Relaxed structures: Fe(110) on NaTaO3(010) (orthorhombic perovskite structure)

The metal film is strained to fit the substrate, and the learned potential PET-MAD placed it. DFT then relaxed the substrate's upper half and the film's two nearest planes, with the rest of the film rigid.

The interface (60 Fe, 24 Na, 72 O and 24 Ta atoms), relaxed in r2SCAN+rVV10:
180
Lattice="5.4348 5.5038 0 -10.8696 5.5038 0 0 0 33.9116" pbc="T T F"
Na -6.918 3.98 5.5
Na -1.484 3.98 5.5
Na -6.918 9.484 5.5
O -5.14 2.871 5.948
O 0.294 2.871 5.948
O -8.678 5.152 5.887
O -3.243 5.152 5.887
O 2.192 5.152 5.887
O -5.14 8.375 5.948
Na -1.618 1.205 6.636
Na -7.053 6.709 6.636
Na -1.618 6.709 6.636
Ta -4.192 4.029 6.962
Ta 1.242 4.029 6.962
Ta -4.192 9.533 6.962
O -2.585 2.97 7.484
O 2.85 2.97 7.484
O -5.636 5.275 7.498
O -0.201 5.275 7.498
O -2.585 8.474 7.484
O -5.636 10.779 7.498
O -4.291 3.884 9.1
O 1.143 3.884 9.1
O -4.291 9.388 9.1
O -9.244 6.637 9.268
O -3.809 6.637 9.268
O 1.625 6.637 9.268
Ta 0.058 0.085 9.435
Ta -5.377 5.589 9.435
Ta 0.058 5.589 9.435
Ta -2.64 2.81 9.453
Ta -8.075 8.314 9.453
Ta -2.64 8.314 9.453
O -1.131 1.579 9.598
O -6.566 7.083 9.598
O -1.131 7.083 9.598
O -6.96 4.309 9.819
O -1.525 4.309 9.819
O 3.91 4.309 9.819
O -3.115 2.685 11.369
O 2.32 2.685 11.369
Na -5.452 2.945 11.358
Na -0.018 2.945 11.358
O -10.468 5.394 11.372
O -5.033 5.394 11.372
O 0.402 5.394 11.372
Na -8.126 5.666 11.366
Na -2.691 5.666 11.366
Na 2.743 5.666 11.366
O -3.115 8.189 11.369
Na -5.452 8.449 11.358
O -1.141 1.59 13.015
O -7.011 4.342 13.015
O -1.577 4.342 13.015
O 3.858 4.342 13.015
O -6.576 7.094 13.015
O -1.141 7.094 13.015
Ta 0 0 13.304
Ta -2.717 2.752 13.304
Ta 2.717 2.752 13.304
Ta -5.435 5.504 13.304
Ta 0 5.504 13.304
Ta -2.717 8.256 13.304
O -4.289 3.921 13.6
O 1.147 3.923 13.602
O -9.3 6.677 13.639
O -3.863 6.676 13.632
O 1.568 6.676 13.64
O -4.288 9.426 13.602
Na 0.027 2.596 15.223
O -2.307 2.87 15.25
Na -8.164 5.311 15.24
Na -2.753 5.314 15.239
Na 2.69 5.302 15.235
O 5.017 5.576 15.248
Na -5.396 8.1 15.233
Na 0.026 8.1 15.229
O -7.733 8.377 15.249
O -5.83 5.581 15.257
O -0.429 5.568 15.251
O -2.306 8.373 15.26
O -4.245 3.956 16.8
O 1.185 3.95 16.778
O -4.238 9.463 16.795
O -9.284 6.687 17.002
O -3.84 6.692 17.037
O 1.577 6.667 16.989
Ta -10.791 5.467 17.132
Ta 0.062 5.455 17.14
Ta -2.685 2.66 17.156
Ta -5.353 5.477 17.155
Ta -8.101 8.185 17.162
Ta -2.655 8.195 17.187
O -1.107 1.619 17.377
O -6.54 7.125 17.379
O -1.098 7.12 17.39
O -7.002 4.394 17.541
O -1.582 4.357 17.538
O 3.861 4.383 17.517
O -2.949 2.973 19.121
O 2.493 3.043 19.108
O 0.152 5.212 19.125
O -5.27 5.264 19.15
O -2.917 8.542 19.139
O -5.288 10.756 19.12
Ta -1.424 4.128 19.621
Ta 3.963 4.263 19.62
Ta -6.929 4.329 19.664
Na 1.209 1.45 20.135
Na 1.231 6.89 20.213
Na -4.071 6.89 20.257
O 3.076 5.487 20.649
O -7.858 5.579 20.592
O -0.543 2.905 20.684
O -2.258 5.291 20.741
Na -4.159 4.093 20.754
Na 1.298 4.135 20.753
O -6.101 8.599 20.788
Na -4.159 9.655 20.76
O -6.201 3.238 20.966
Fe -0.572 2.833 22.749
Fe -1.815 4.977 22.824
Fe 3.229 5.541 22.752
Fe -6.372 8.925 22.808
Fe -6.773 4.151 22.94
Fe -7.991 6.258 22.871
Fe -0.184 7.534 23.015
Fe 0.365 0.53 23.194
Fe -3.127 2.345 23.199
Fe -5.349 6.685 23.173
Fe -2.869 7.188 23.185
Fe 1.929 3.044 23.252
Fe -4.256 4.536 23.349
Fe 0.75 5.29 23.252
Fe -3.914 9.358 23.348
Fe -1.376 1.432 24.936
Fe -2.432 3.664 25.049
Fe 2.633 4.392 25.049
Fe -1.001 6.202 25
Fe -7.186 7.659 24.972
Fe -5.756 10.21 25.049
Fe 1.142 1.791 25.085
Fe -5.011 3.217 25.1
Fe 0.052 3.965 25.058
Fe -8.596 5.161 25.088
Fe -6.101 5.438 25.058
Fe -3.52 5.872 25.109
Fe 1.548 6.572 25.085
Fe -4.675 8.005 25.104
Fe -2.087 8.431 25.06
Fe 0.434 0.518 27.047
Fe -3.189 2.352 27.047
Fe -0.653 2.719 27.047
Fe 1.883 3.086 27.047
Fe -6.812 4.187 27.047
Fe -4.276 4.554 27.047
Fe -1.74 4.921 27.047
Fe 0.796 5.288 27.047
Fe 3.333 5.655 27.047
Fe -7.899 6.388 27.047
Fe -5.363 6.755 27.047
Fe -2.827 7.122 27.047
Fe -0.29 7.489 27.047
Fe -6.45 8.957 27.047
Fe -3.914 9.324 27.047
Fe -1.377 1.435 29.065
Fe 1.159 1.802 29.065
Fe -5.001 3.27 29.065
Fe -2.464 3.636 29.065
Fe 0.072 4.003 29.065
Fe 2.608 4.37 29.065
Fe -8.624 5.104 29.065
Fe -6.088 5.471 29.065
Fe -3.551 5.838 29.065
Fe -1.015 6.205 29.065
Fe 1.521 6.572 29.065
Fe -7.175 7.673 29.065
Fe -4.638 8.039 29.065
Fe -2.102 8.406 29.065
Fe -5.725 10.241 29.065

The substrate's slab alone (24 Na, 72 O and 24 Ta atoms), relaxed in r2SCAN+rVV10:
120
Lattice="5.4348 5.5038 0 -10.8696 5.5038 0 0 0 33.9116" pbc="T T F"
Na -6.918 3.98 5.5
Na -1.484 3.98 5.5
Na -6.918 9.484 5.5
O -5.14 2.871 5.948
O 0.294 2.871 5.948
O -8.678 5.152 5.887
O -3.243 5.152 5.887
O 2.192 5.152 5.887
O -5.14 8.375 5.948
Na -1.618 1.205 6.636
Na -7.053 6.709 6.636
Na -1.618 6.709 6.636
Ta -4.192 4.029 6.962
Ta 1.242 4.029 6.962
Ta -4.192 9.533 6.962
O -2.585 2.97 7.484
O 2.85 2.97 7.484
O -5.636 5.275 7.498
O -0.201 5.275 7.498
O -2.585 8.474 7.484
O -5.636 10.779 7.498
O -4.291 3.884 9.1
O 1.143 3.884 9.1
O -4.291 9.388 9.1
O -9.244 6.637 9.268
O -3.809 6.637 9.268
O 1.625 6.637 9.268
Ta 0.058 0.085 9.435
Ta -5.377 5.589 9.435
Ta 0.058 5.589 9.435
Ta -2.64 2.81 9.453
Ta -8.075 8.314 9.453
Ta -2.64 8.314 9.453
O -1.131 1.579 9.598
O -6.566 7.083 9.598
O -1.131 7.083 9.598
O -6.96 4.309 9.819
O -1.525 4.309 9.819
O 3.91 4.309 9.819
O -3.115 2.685 11.369
O 2.32 2.685 11.369
Na -5.452 2.945 11.358
Na -0.018 2.945 11.358
O -10.468 5.394 11.372
O -5.033 5.394 11.372
O 0.402 5.394 11.372
Na -8.126 5.666 11.366
Na -2.691 5.666 11.366
Na 2.743 5.666 11.366
O -3.115 8.189 11.369
Na -5.452 8.449 11.358
O -1.141 1.59 13.015
O -7.011 4.342 13.015
O -1.577 4.342 13.015
O 3.858 4.342 13.015
O -6.576 7.094 13.015
O -1.141 7.094 13.015
Ta 0 0 13.304
Ta -2.717 2.752 13.304
Ta 2.717 2.752 13.304
Ta -5.435 5.504 13.304
Ta 0 5.504 13.304
Ta -2.717 8.256 13.304
O -4.298 3.909 13.58
O 1.138 3.909 13.58
O -9.29 6.664 13.617
O -3.856 6.663 13.617
O 1.579 6.664 13.617
O -4.297 9.413 13.579
Na 0.024 2.593 15.239
O -2.317 2.87 15.236
O -5.839 5.569 15.239
O -0.405 5.566 15.238
O 5.037 5.568 15.238
Na -5.408 8.098 15.24
Na 0.024 8.093 15.239
O -7.748 8.374 15.238
O -2.317 8.37 15.239
Na -8.17 5.312 15.253
Na -2.735 5.312 15.252
Na 2.704 5.314 15.253
O -4.243 3.952 16.779
O 1.194 3.953 16.778
O -4.241 9.457 16.782
O -9.288 6.686 17.007
O -3.858 6.683 17.007
O 1.576 6.683 16.998
Ta -2.668 2.67 17.172
Ta -5.36 5.448 17.15
Ta 0.075 5.447 17.152
Ta -8.098 8.179 17.174
Ta -2.667 8.175 17.176
Ta -5.355 10.956 17.154
O -1.106 1.613 17.339
O -6.538 7.119 17.349
O -1.104 7.117 17.348
O -7.007 4.368 17.507
O -1.57 4.364 17.509
O 3.866 4.373 17.508
O -2.938 2.985 19.11
O 2.503 3.002 19.111
O -5.287 5.267 19.119
O 0.154 5.266 19.118
O -2.937 8.498 19.113
O -5.282 10.78 19.12
Ta -6.908 4.232 19.639
Ta -1.451 4.201 19.639
Ta 3.975 4.227 19.638
Na 1.201 1.475 20.005
Na -4.333 7.015 19.996
Na 1.164 6.996 19.983
O -7.861 5.409 20.628
O 3.029 5.391 20.645
O -5.991 3.11 20.734
O -0.506 3.051 20.684
O -2.382 5.357 20.668
O -5.965 8.588 20.709
Na -4.16 4.198 21.004
Na 1.277 4.197 21.007
Na -4.159 9.71 21.029

The substrate's slab alone (24 Na, 72 O and 24 Ta atoms), relaxed in r2SCAN+rVV10:
120
Lattice="5.4348 5.5038 0 -10.8696 5.5038 0 0 0 33.9116" pbc="T T F"
Na -6.918 3.98 5.5
Na -1.484 3.98 5.5
Na -6.918 9.484 5.5
O -5.14 2.871 5.948
O 0.294 2.871 5.948
O -8.678 5.152 5.887
O -3.243 5.152 5.887
O 2.192 5.152 5.887
O -5.14 8.375 5.948
Na -1.618 1.205 6.636
Na -7.053 6.709 6.636
Na -1.618 6.709 6.636
Ta -4.192 4.029 6.962
Ta 1.242 4.029 6.962
Ta -4.192 9.533 6.962
O -2.585 2.97 7.484
O 2.85 2.97 7.484
O -5.636 5.275 7.498
O -0.201 5.275 7.498
O -2.585 8.474 7.484
O -5.636 10.779 7.498
O -4.291 3.884 9.1
O 1.143 3.884 9.1
O -4.291 9.388 9.1
O -9.244 6.637 9.268
O -3.809 6.637 9.268
O 1.625 6.637 9.268
Ta 0.058 0.085 9.435
Ta -5.377 5.589 9.435
Ta 0.058 5.589 9.435
Ta -2.64 2.81 9.453
Ta -8.075 8.314 9.453
Ta -2.64 8.314 9.453
O -1.131 1.579 9.598
O -6.566 7.083 9.598
O -1.131 7.083 9.598
O -6.96 4.309 9.819
O -1.525 4.309 9.819
O 3.91 4.309 9.819
O -3.115 2.685 11.369
O 2.32 2.685 11.369
Na -5.452 2.945 11.358
Na -0.018 2.945 11.358
O -10.468 5.394 11.372
O -5.033 5.394 11.372
O 0.402 5.394 11.372
Na -8.126 5.666 11.366
Na -2.691 5.666 11.366
Na 2.743 5.666 11.366
O -3.115 8.189 11.369
Na -5.452 8.449 11.358
O -1.141 1.59 13.015
O -7.011 4.342 13.015
O -1.577 4.342 13.015
O 3.858 4.342 13.015
O -6.576 7.094 13.015
O -1.141 7.094 13.015
Ta 0 0 13.304
Ta -2.717 2.752 13.304
Ta 2.717 2.752 13.304
Ta -5.435 5.504 13.304
Ta 0 5.504 13.304
Ta -2.717 8.256 13.304
O -4.299 3.907 13.576
O 1.136 3.907 13.576
O -9.29 6.663 13.618
O -3.855 6.663 13.618
O 1.58 6.663 13.618
O -4.299 9.411 13.576
Na 0.026 2.593 15.241
O -2.318 2.874 15.237
O -5.834 5.564 15.239
O -0.4 5.564 15.239
O 5.035 5.564 15.239
Na -5.409 8.096 15.241
Na 0.026 8.096 15.241
O -7.753 8.377 15.237
O -2.318 8.377 15.237
Na -8.168 5.311 15.255
Na -2.734 5.311 15.255
Na 2.701 5.311 15.255
O -4.246 3.948 16.793
O 1.189 3.948 16.793
O -4.246 9.452 16.793
O -9.286 6.68 17.009
O -3.851 6.68 17.009
O 1.584 6.68 17.009
Ta -2.66 2.669 17.174
Ta -5.359 5.447 17.156
Ta 0.076 5.447 17.156
Ta -8.095 8.173 17.174
Ta -2.66 8.173 17.174
Ta -5.359 10.951 17.156
O -1.094 1.622 17.334
O -6.529 7.126 17.334
O -1.094 7.126 17.334
O -7.013 4.377 17.511
O -1.579 4.377 17.511
O 3.856 4.377 17.511
O -2.918 2.98 19.11
O 2.517 2.98 19.11
O -5.311 5.295 19.126
O 0.124 5.295 19.126
O -2.918 8.484 19.11
O -5.311 10.799 19.126
Ta -6.918 4.235 19.648
Ta -1.483 4.235 19.648
Ta 3.952 4.235 19.648
Na 1.089 1.558 19.97
Na -4.346 7.062 19.97
Na 1.088 7.062 19.97
O -5.965 3.117 20.726
O -0.53 3.117 20.726
O -7.87 5.391 20.659
O -2.435 5.391 20.659
O 3 5.391 20.659
O -5.965 8.62 20.726
Na -4.211 4.291 21.133
Na 1.223 4.291 21.133
Na -4.211 9.794 21.133

The strained film alone (60 Fe atoms), relaxed in r2SCAN+rVV10:
60
Lattice="5.4348 5.5038 0 -10.8696 5.5038 0 0 0 33.9116" pbc="T T F"
Fe -0.329 0.304 23.371
Fe -3.953 2.138 23.371
Fe -1.416 2.505 23.371
Fe 1.12 2.872 23.371
Fe -7.576 3.973 23.371
Fe -5.04 4.34 23.371
Fe -2.503 4.707 23.371
Fe 0.033 5.074 23.371
Fe 2.569 5.44 23.371
Fe -8.663 6.174 23.371
Fe -6.127 6.541 23.371
Fe -3.59 6.908 23.371
Fe -1.054 7.275 23.371
Fe -7.214 8.743 23.371
Fe -4.677 9.11 23.371
Fe -2.137 1.217 25.305
Fe 0.399 1.584 25.305
Fe -5.76 3.051 25.305
Fe -3.224 3.418 25.305
Fe -0.688 3.785 25.305
Fe 1.848 4.152 25.305
Fe 4.385 4.519 25.305
Fe -9.384 4.886 25.305
Fe -6.847 5.253 25.305
Fe -4.311 5.62 25.305
Fe -1.775 5.987 25.305
Fe 0.761 6.353 25.305
Fe -7.934 7.454 25.305
Fe -5.398 7.821 25.305
Fe -2.862 8.188 25.305
Fe -0.306 0.286 27.296
Fe -3.929 2.12 27.296
Fe -1.393 2.487 27.296
Fe 1.143 2.854 27.296
Fe -7.552 3.955 27.296
Fe -5.016 4.322 27.296
Fe -2.48 4.689 27.296
Fe 0.056 5.056 27.296
Fe 2.593 5.423 27.296
Fe -8.639 6.157 27.296
Fe -6.103 6.523 27.296
Fe -3.567 6.89 27.296
Fe -1.031 7.257 27.296
Fe -7.19 8.725 27.296
Fe -4.654 9.092 27.296
Fe -2.117 1.203 29.314
Fe 0.419 1.57 29.314
Fe -5.741 3.038 29.314
Fe -3.204 3.405 29.314
Fe -0.668 3.772 29.314
Fe 1.868 4.138 29.314
Fe 4.404 4.505 29.314
Fe -9.364 4.872 29.314
Fe -6.828 5.239 29.314
Fe -4.291 5.606 29.314
Fe -1.755 5.973 29.314
Fe 0.781 6.34 29.314
Fe -7.915 7.441 29.314
Fe -5.378 7.808 29.314
Fe -2.842 8.175 29.314
